Relaxed surfaces of La2YMgO5Cl (P21/c)

Miller indices refer to the conventional cell with roughly a = 19.3 Å, b = 5.6 Å, c = 5.6 Å, beta = 91.5°. A slab's termination, or an adsorbate's site, needn't be the most stable one. Unless it was free, the lattice is the bulk crystal's, which may come from another functional.

A (100) slab (4 Cl, 8 La, 4 Mg, 20 O and 4 Y atoms), relaxed in r2SCAN+rVV10:
40
Lattice="5.5974 0 0 0 5.5942 0 0 0 32.9954" pbc="T T F"
Cl 5.582 1.176 7.743
Cl 2.814 3.973 7.743
La 2.829 1.175 9.194
La 5.568 3.972 9.194
O 1.421 2.59 10.409
O 1.378 5.387 10.409
O 4.206 2.557 10.537
O 4.19 5.354 10.537
Y 0.067 1.19 11.569
Y 2.732 3.987 11.569
O 1.196 2.58 13.216
O 1.602 5.377 13.216
O 4.439 0.227 13.471
Mg 2.807 1.38 13.516
O 3.957 3.024 13.471
Mg 5.589 4.177 13.516
La 0.07 1.455 15.072
La 2.728 4.252 15.072
O 2.541 1.32 15.566
O 0.258 4.118 15.566
O 5.34 1.477 17.43
O 3.056 4.274 17.43
La 2.869 1.342 17.923
La 5.527 4.139 17.923
Mg 0.008 1.417 19.48
O 1.641 2.57 19.524
Mg 2.79 4.214 19.48
O 1.158 5.367 19.524
O 3.995 0.217 19.779
O 4.401 3.015 19.779
Y 2.865 1.608 21.426
Y 5.531 4.405 21.426
O 1.408 0.24 22.459
O 1.391 3.037 22.459
O 4.22 0.208 22.586
O 4.177 3.005 22.586
La 0.03 1.622 23.802
La 2.769 4.42 23.802
Cl 2.784 1.621 25.252
Cl 0.015 4.418 25.252

A (211) slab (12 Cl, 24 La, 12 Mg, 60 O and 12 Y atoms), relaxed in r2SCAN+rVV10 with the first 46 atoms held:
120
Lattice="7.9137 0 0 0.3065 20.9439 0 0 0 27.7214" pbc="T T F"
Mg 3.267 17.807 11.797
Mg 7.213 17.811 11.787
O 1.286 17.424 11.937
O 6.934 3.52 12.146
Mg 1.007 3.133 12.295
Mg 4.953 3.137 12.285
O 7.104 14.121 12.528
O 3.039 19.748 12.469
O 2.977 3.043 12.624
Cl 3.126 9.205 12.581
Cl 7.074 9.209 12.573
O 3.102 14.233 12.578
O 7.358 19.606 12.802
Y 1.106 15.21 12.928
Y 5.154 15.174 13.012
O 3.129 5.939 13.313
O 7.084 6.034 13.402
La 6.836 0.926 13.501
O 6.936 16.76 13.493
La 2.979 0.887 13.593
O 3.606 16.99 13.591
La 5.082 7.174 13.838
La 3.102 12.231 13.848
La 1.164 7.159 13.874
La 7.097 12.216 13.883
O 0.66 2.399 14.131
La 1.287 18.503 14.129
O 5.243 2.63 14.229
La 5.343 18.464 14.22
O 5.096 13.356 14.32
O 1.137 13.451 14.409
Y 7.025 4.216 14.709
Y 3.159 4.18 14.793
O 5.128 20.728 14.919
O 1.163 5.157 15.143
Cl 1.14 10.185 15.14
Cl 5.106 10.181 15.149
O 1.288 16.347 15.098
O 5.076 5.269 15.193
O 1.534 20.586 15.253
Mg 3.259 16.257 15.426
Mg 7.227 16.253 15.436
O 5.245 15.87 15.575
O 2.98 1.966 15.785
Mg 0.998 1.583 15.924
Mg 4.966 1.579 15.934
O 1.269 18.916 8.027
Mg 3.202 19.294 8.243
O 5.229 18.885 8.284
Mg 7.249 19.314 8.253
Cl 3.136 10.771 8.897
Cl 7.086 10.779 8.897
O 3.177 15.691 8.858
O 7.079 15.805 8.919
O 6.847 0.194 9.297
Y 1.226 16.809 9.336
O 2.965 0.126 9.372
Y 5.089 16.761 9.356
O 3.127 7.561 9.725
O 7.107 7.559 9.731
O 3.06 18.265 9.93
O 7.467 18.454 10.011
La 6.892 2.277 10.077
La 2.89 2.356 10.081
La 1.151 8.736 10.123
La 5.126 8.691 10.115
La 3.142 13.817 10.196
La 7.081 13.844 10.156
O 4.627 3.824 10.362
O 1.246 4.001 10.412
La 5.221 19.997 10.474
O 1.153 14.897 10.643
La 1.313 19.992 10.56
O 5.109 14.949 10.744
Y 3.112 5.806 11.054
Y 7.147 5.825 11.182
O 0.811 1.326 11.385
O 5.124 6.711 11.496
O 1.153 6.798 11.545
Cl 1.153 11.753 11.525
Cl 5.099 11.759 11.516
O 5.242 17.805 11.497
O 5.152 1.232 11.59
O 7.027 18.158 16.131
O 6.937 1.585 16.224
Cl 3.112 7.637 16.197
Cl 7.081 7.631 16.205
O 3.113 12.592 16.177
O 7.055 12.679 16.225
O 3.454 18.064 16.336
Y 5.033 13.565 16.54
Y 1.154 13.584 16.668
O 7.071 4.441 16.978
O 3.113 4.493 17.079
La 3.259 20.342 17.162
La 7.265 20.337 17.247
O 3.02 15.389 17.31
O 7.552 15.566 17.359
La 1.124 5.573 17.525
La 5.098 5.546 17.565
La 3.115 10.654 17.599
La 7.053 10.699 17.606
La 1.376 17.034 17.641
La 5.288 17.113 17.645
O 4.712 0.936 17.711
O 1.206 1.125 17.792
O 1.139 11.829 17.997
O 5.073 11.831 17.99
O 1.301 19.264 18.35
Y 3.04 2.581 18.386
Y 7.091 2.629 18.366
O 5.332 19.196 18.425
O 5.1 3.585 18.803
Cl 1.13 8.619 18.825
Cl 5.093 8.611 18.824
O 1.089 3.699 18.864
O 6.95 0.505 19.437
Mg 1.064 0.096 19.479
Mg 4.93 0.076 19.468
O 2.996 0.474 19.695

A (11-1) slab (12 Cl, 24 La, 12 Mg, 60 O and 12 Y atoms), relaxed in r2SCAN+rVV10 with the first 44 atoms held:
120
Lattice="7.9137 0 0 -3.6435 19.6032 0 0 0 27.2188" pbc="T T F"
Y -0.889 4.988 11.534
Y 3.159 5.005 11.623
Y 1.111 14.599 11.708
Y 5.159 14.616 11.797
O 5.243 3.403 12.018
O -0.805 13.472 11.982
O 3.107 13.593 11.961
O 0.66 3.157 12.065
La 6.836 1.582 12.362
La 2.979 1.601 12.46
Cl 1.151 10.923 12.465
Cl 5.099 10.921 12.456
O -0.911 18.848 12.686
O 1.293 16.751 12.876
O 3.408 18.916 13.043
La 1.128 7.695 13.051
La 5.123 7.702 13.089
Mg -0.683 16.862 13.21
Mg 3.263 16.86 13.199
O -0.826 6.376 13.302
O 3.129 6.505 13.323
O -2.664 16.621 13.539
O 2.98 3.718 13.68
O 5.1 13.834 13.896
O 1.142 13.963 13.917
Mg 0.998 3.477 14.009
Mg 4.966 3.48 14.02
La 3.106 12.637 14.13
O 4.821 1.423 14.176
La -0.812 12.644 14.168
O 6.936 3.588 14.342
O 1.227 1.491 14.532
Cl -0.835 9.416 14.754
Cl 3.131 9.418 14.763
La -2.663 18.738 14.759
La 1.393 18.757 14.857
O 1.121 6.868 15.237
O 2.986 16.936 15.201
O -0.344 17.183 15.154
O 5.123 6.746 15.258
Y 3.07 5.724 15.421
Y -0.795 5.741 15.511
Y -2.844 15.334 15.596
Y 1.204 15.351 15.685
O 3.144 13.121 8.033
O -0.763 13.162 8.018
Y 5.147 13.84 8.064
O 4.891 1.845 8.247
O 1.051 1.965 8.15
Y 1.203 13.919 8.155
Cl 1.16 10.091 8.498
Cl 5.124 10.162 8.475
La 6.964 1.004 8.587
La 2.92 0.941 8.731
O -2.722 15.854 8.742
O 3.148 6.039 9.235
O 1.259 15.827 9.2
O -0.842 5.986 9.345
La 1.158 7.03 9.269
La 5.102 7.087 9.251
Mg -0.826 16.348 9.336
Mg 3.324 16.431 9.347
O -0.708 18.282 9.444
O 3.19 18.378 9.455
O 6.918 2.845 10.033
O 5.137 13.078 10.047
Mg 4.953 2.744 10.106
Mg 0.981 2.755 10.123
O 1.161 13.015 10.053
La -0.816 11.802 10.202
La 3.158 11.836 10.213
O 2.971 3.018 10.37
O 1.014 0.794 10.699
O 4.867 0.817 10.938
Cl -0.826 8.726 10.931
Cl 3.125 8.735 10.923
La 1.235 18.144 10.916
La -2.653 18.184 11.078
O 1.171 6.046 11.321
O 5.07 6.162 11.315
O -0.943 16.108 11.283
O 3.593 16.273 11.277
O 4.637 4.066 15.942
O 1.259 4.231 15.936
O 3.16 14.177 15.904
O -0.856 14.293 15.898
La 2.969 2.155 16.141
La 6.995 2.195 16.302
Cl 1.141 11.613 16.288
Cl 5.105 11.604 16.296
O 3.362 19.523 16.281
O -0.699 19.545 16.52
O -2.655 17.321 16.849
La 1.132 8.537 17.017
La 5.072 8.503 17.006
Mg -0.666 17.585 17.096
Mg 3.276 17.595 17.113
O -0.845 7.324 17.166
O 3.093 7.261 17.171
O 1.312 17.495 17.186
O 5.04 1.961 17.763
O 1.023 2.058 17.775
Mg 4.905 3.909 17.872
Mg 1.141 3.991 17.883
La -0.842 13.309 17.949
O 1.158 14.353 17.874
O 6.971 4.512 18.019
La 3.127 13.252 17.968
O 5.082 14.3 17.984
O 3.038 4.485 18.477
La -2.605 19.398 18.488
La 1.265 19.335 18.632
Cl -0.844 10.248 18.721
Cl 3.105 10.177 18.743
O 3.338 18.494 18.972
Y -0.887 6.42 19.064
O -0.736 18.375 19.069
Y 3.082 6.499 19.154
O 1.079 7.178 19.201
O 5.085 7.218 19.186

A (21-1) slab (12 Cl, 24 La, 12 Mg, 60 O and 12 Y atoms), relaxed in r2SCAN+rVV10 with the first 52 atoms held:
120
Lattice="7.9137 0 0 0.3157 20.7073 0 0 0 27.8006" pbc="T T F"
O 7.071 17.764 11.638
O 7.056 2.489 11.702
O 3.158 17.649 11.682
O 4.941 0.332 11.945
Mg 1.003 6.761 11.869
Mg 4.971 6.765 11.879
Mg 6.911 0.498 12.241
O 6.941 6.932 12.175
Mg 2.965 0.503 12.251
O 4.826 4.775 12.419
O 1.126 10.321 12.438
O 5.127 10.206 12.482
O 0.984 0.328 12.62
Cl 1.149 15.233 12.626
Cl 5.115 15.237 12.635
O 1.232 4.908 12.756
Y 3.075 9.232 12.834
Y 7.123 9.266 12.919
La 0.985 2.637 13.421
La 5.041 2.673 13.513
O 1.15 18.365 13.494
O 5.105 18.495 13.49
O 1.293 7.767 13.607
O 4.624 7.533 13.7
La 5.091 12.176 13.816
La 1.173 12.19 13.852
La 7.07 17.233 13.949
La 3.152 17.247 13.984
O 3.304 1.183 14.101
O 6.634 0.949 14.193
La 2.886 6.043 14.287
O 3.138 10.928 14.311
O 7.093 11.059 14.307
La 6.942 6.08 14.38
Y 1.12 20.158 14.882
O 6.696 3.808 15.045
Y 5.168 20.191 14.966
O 6.943 8.388 15.181
Cl 3.128 14.187 15.166
Cl 7.094 14.19 15.175
O 3.116 19.217 15.319
O 3.102 3.941 15.382
O 7.117 19.102 15.362
Mg 4.962 8.214 15.549
O 0.986 1.784 15.625
Mg 1.016 8.218 15.559
Mg 2.957 1.951 15.922
Mg 6.925 1.955 15.932
O 2.986 8.385 15.856
O 0.871 6.228 16.099
O 5.085 11.774 16.119
O 1.173 11.659 16.162
O 6.951 5.668 8.023
Mg 0.984 5.258 8.324
Mg 5.011 5.266 8.31
O 3.004 5.677 8.358
O 5.058 8.86 8.742
O 1.147 8.78 8.771
Cl 1.143 13.76 8.898
Cl 5.119 13.75 8.899
Y 7.018 7.747 9.141
Y 3.129 7.819 9.309
O 0.982 3.51 9.355
O 4.983 3.476 9.409
O 5.103 16.909 9.824
La 4.951 1.274 9.921
O 1.169 16.92 9.855
La 1.043 1.364 10.024
O 0.722 6.218 10.049
O 5.214 6.335 9.984
La 1.108 10.683 10.08
La 5.127 10.695 10.124
La 3.138 15.725 10.2
La 7.09 15.781 10.198
O 3.134 20.415 10.334
O 7.409 20.674 10.251
La 2.993 4.61 10.637
La 6.904 4.634 10.618
O 7.081 9.502 10.612
O 3.116 9.693 10.598
Y 1.202 18.633 11.243
Y 5.058 18.626 11.246
O 2.822 2.359 11.468
O 2.99 7.036 11.504
Cl 3.136 12.745 11.516
Cl 7.078 12.726 11.502
O 4.937 1.681 16.297
O 5.106 6.357 16.333
Cl 1.165 16.697 16.298
Cl 5.107 16.678 16.284
Y 3.185 10.798 16.555
Y 7.042 10.79 16.558
La 1.023 4.082 17.183
La 4.934 4.106 17.164
O 5.127 19.731 17.202
O 1.162 19.922 17.188
O 0.834 8.75 17.55
O 5.109 9.009 17.467
La 1.153 13.643 17.603
La 5.105 13.699 17.601
La 3.116 18.728 17.677
La 7.135 18.741 17.72
O 2.713 2.382 17.817
O 7.206 2.498 17.752
La 6.885 7.353 17.777
La 2.976 7.442 17.879
O 7.075 12.504 17.946
O 3.14 12.515 17.977
O 2.944 5.24 18.391
O 6.945 5.206 18.446
Y 4.798 0.897 18.492
Y 0.91 0.969 18.66
Cl 3.124 15.673 18.901
Cl 7.1 15.664 18.903
O 7.096 20.643 19.03
O 3.185 20.564 19.058
O 4.924 3.039 19.442
Mg 2.917 3.45 19.49
Mg 6.943 3.459 19.476
O 0.977 3.048 19.777

A (011) slab (12 Cl, 24 La, 12 Mg, 60 O and 12 Y atoms), relaxed in r2SCAN+rVV10 with the first 40 atoms held:
120
Lattice="7.9137 0 0 0.3111 19.2638 0 0 0 26.0184" pbc="T T F"
O 4.821 0.887 11.799
O 2.98 3.235 11.776
O 7.088 5.915 11.943
La 1.292 17.792 11.908
Mg 0.998 2.933 12.05
O 3.129 6.037 11.989
La 1.128 7.257 11.963
La 5.123 7.256 12.001
Cl 1.151 10.537 12.04
Cl 5.099 10.537 12.031
Y 1.111 14.29 12.041
O 6.94 15.938 11.977
O 3.61 16.189 11.981
La 5.348 17.791 12.008
Mg 4.966 2.933 12.061
O 7.108 13.13 12.082
O 3.107 13.253 12.085
Y 5.159 14.288 12.132
O 1.227 0.882 12.162
O 6.936 2.974 12.399
O 1.293 16.162 13.62
Y 3.07 4.848 13.887
O 5.123 5.883 13.933
O 1.121 6.005 13.937
O 7.002 18.254 13.857
La 2.881 1.345 14.011
O 4.619 2.947 14.037
O 1.289 3.198 14.041
Y 7.119 4.846 13.978
Cl 3.131 8.599 13.987
Cl 7.078 8.599 13.978
La 3.106 11.88 14.017
O 5.1 13.099 14.029
Mg 3.263 16.203 13.957
Mg 7.231 16.203 13.969
La 6.938 1.344 14.11
La 7.102 11.879 14.056
O 1.142 13.221 14.076
O 5.25 15.901 14.242
O 3.408 18.248 14.219
O 3.134 6.491 7.77
O 7.062 6.425 7.895
Cl 1.141 10.575 7.946
Cl 5.087 10.637 7.945
O 3.345 16.649 7.85
O 7.394 16.614 7.927
O 6.933 3.204 8.083
La 1.16 7.467 8.103
La 5.077 7.515 8.098
Mg 0.985 2.86 8.205
Mg 4.979 2.864 8.186
O 7.083 13.544 8.177
O 3.106 13.565 8.202
La 5.324 17.907 8.161
Y 5.102 14.347 8.289
Y 1.131 14.392 8.325
La 1.389 17.969 8.272
O 2.985 3.205 8.386
O 0.971 0.891 8.555
O 4.958 0.852 8.572
Y 7.023 4.955 9.736
O 5.26 16.085 9.721
O 1.179 6.067 9.875
O 5.046 6.146 9.893
Y 3.146 4.906 9.966
La 3.119 11.926 9.981
La 7.07 11.886 9.964
O 1.303 15.926 10.045
Mg 3.306 16.292 10.014
Mg 7.209 16.272 10.004
La 2.985 1.414 10.134
La 6.893 1.495 10.085
O 5.201 3.364 10.129
Cl 3.117 8.739 10.081
Cl 7.079 8.724 10.09
O 1.122 13.14 10.07
O 5.102 13.209 10.099
O 3.071 18.273 10.134
O 0.706 3.227 10.15
O 7.319 18.27 10.283
O 0.91 0.866 15.735
O 5.158 0.863 15.885
O 3.127 5.927 15.919
O 7.108 5.996 15.948
Cl 1.151 10.412 15.928
Cl 5.113 10.397 15.937
O 3.028 15.772 15.889
O 7.523 15.909 15.868
La 1.336 17.641 15.933
La 5.245 17.722 15.884
Mg 4.923 2.843 16.005
Mg 1.02 2.864 16.014
O 6.927 3.21 15.973
La 5.11 7.21 16.037
La 1.159 7.25 16.055
O 3.183 12.99 16.126
O 7.05 13.069 16.144
Y 5.083 14.23 16.053
O 2.969 3.051 16.297
Y 1.207 14.181 16.282
O 3.271 18.284 17.446
O 7.259 18.245 17.464
O 5.244 15.931 17.632
La 6.84 1.167 17.747
Y 7.098 4.744 17.693
Y 3.128 4.789 17.729
O 1.146 5.592 17.841
O 5.124 5.571 17.816
Mg 3.25 16.272 17.832
Mg 7.244 16.276 17.813
La 2.906 1.229 17.858
La 3.153 11.621 17.921
La 7.069 11.669 17.915
O 1.296 15.932 17.936
O 0.835 2.522 18.091
Cl 3.142 8.499 18.073
Cl 7.089 8.561 18.072
O 1.168 12.711 18.124
O 4.885 2.487 18.168
O 5.095 12.645 18.249

A (111) slab (12 Cl, 24 La, 12 Mg, 60 O and 12 Y atoms), relaxed in r2SCAN+rVV10 with the first 48 atoms held:
120
Lattice="7.9137 0 0 -3.648 19.7285 0 0 0 28.4169" pbc="T T F"
O 3.129 6.071 11.848
O -0.83 6.181 11.918
Mg -0.687 16.6 12.033
Mg 3.259 16.603 12.022
La 5.082 7.382 12.137
La 1.164 7.374 12.175
O -2.668 16.25 12.24
O -0.916 18.632 12.335
O 3.404 18.554 12.689
Cl 1.14 10.582 12.862
Cl 5.106 10.58 12.871
La 6.836 1.18 12.958
La 2.979 1.158 13.055
O 0.66 2.744 13.305
O 5.243 2.989 13.359
O 3.149 13.112 13.431
Y 7.025 4.636 13.539
O -0.852 13.232 13.46
Y 3.159 4.616 13.628
Y 5.065 14.256 13.624
Y 1.2 14.236 13.713
O 1.163 5.641 13.792
O 5.076 5.76 13.82
O 2.981 15.884 13.892
O -0.349 16.129 13.946
La -2.668 17.714 14.196
La 1.389 17.693 14.293
Cl -0.828 8.291 14.39
Cl 3.119 8.293 14.381
O 4.821 0.319 14.563
O 1.227 0.24 14.917
O 2.98 2.623 15.011
La -0.853 11.499 15.077
La 3.142 11.49 15.114
Mg 0.998 2.272 15.218
Mg 4.966 2.27 15.229
O 1.141 12.691 15.333
O 5.096 12.801 15.403
O -2.666 15.774 15.546
O 6.936 2.242 15.568
O -0.826 5.215 15.711
O 3.129 5.325 15.782
Mg -0.696 15.746 15.885
Mg 3.272 15.744 15.896
La 1.128 6.526 16
La 5.123 6.518 16.038
O 1.291 15.394 16.104
O 3.043 17.776 16.198
O -2.694 16.897 8.109
Mg -0.765 17.331 8.268
Mg 3.293 17.365 8.273
O 1.269 16.957 8.379
O -0.705 19.272 9.019
O 3.209 19.342 8.963
O 4.757 3.126 9.218
O 1.004 3.209 9.16
La 2.871 1.801 9.274
La 6.904 1.824 9.254
O -0.774 13.938 9.523
O 3.12 14.054 9.561
Y -2.732 15.125 9.781
Y 1.136 15.086 9.826
Y 3.11 5.257 9.93
Y -0.82 5.387 9.937
O 5.081 6.12 9.977
O 1.166 6.163 10.002
O -0.899 16.663 10.12
O 3.503 16.855 10.158
La 1.267 18.472 10.337
La -2.657 18.474 10.447
Cl -0.831 9.139 10.506
Cl 3.122 9.18 10.518
O 0.836 1.09 10.945
O 6.922 3.479 11.148
O 5.057 1.057 11.153
La -0.815 12.361 11.195
La 3.127 12.374 11.153
Mg 0.956 3.052 11.335
Mg 4.971 3.073 11.317
O 2.958 3.285 11.442
O 5.112 13.512 11.438
O 1.153 13.579 11.53
O 1.286 16.533 11.744
O -0.507 17.7 16.447
La 2.964 0.411 16.846
Cl 1.148 9.827 16.799
Cl 5.088 9.83 16.793
La 6.96 0.363 16.899
O 4.704 2.125 17.151
O 1.213 2.3 17.198
O -0.844 12.33 17.3
O 3.101 12.435 17.333
Y 1.073 13.359 17.458
Y 7.11 3.772 17.626
Y 5.117 13.408 17.577
Y 3.064 3.764 17.694
O 5.126 4.911 17.804
O 1.1 5.005 17.806
O -0.925 15.249 17.892
O 3.6 15.461 17.906
La -2.56 16.946 17.907
La 1.33 17.018 17.892
Cl -0.844 7.59 18.182
Cl 3.125 7.588 18.185
O -2.649 19.243 18.156
O 1.365 19.203 18.235
O 6.949 1.775 18.884
Mg 1.049 1.403 18.992
Mg 4.941 1.383 18.986
O 2.991 1.674 19.124
La -0.842 10.76 19.073
La 3.099 10.808 19.066
O 1.116 11.974 19.252
O 5.098 11.974 19.257
O 3.106 4.843 19.806
La 5.102 5.916 19.822
La 1.135 5.965 19.84
O -0.823 4.857 19.862
Cl 5.09 8.947 20.682
Cl 1.137 8.967 20.69
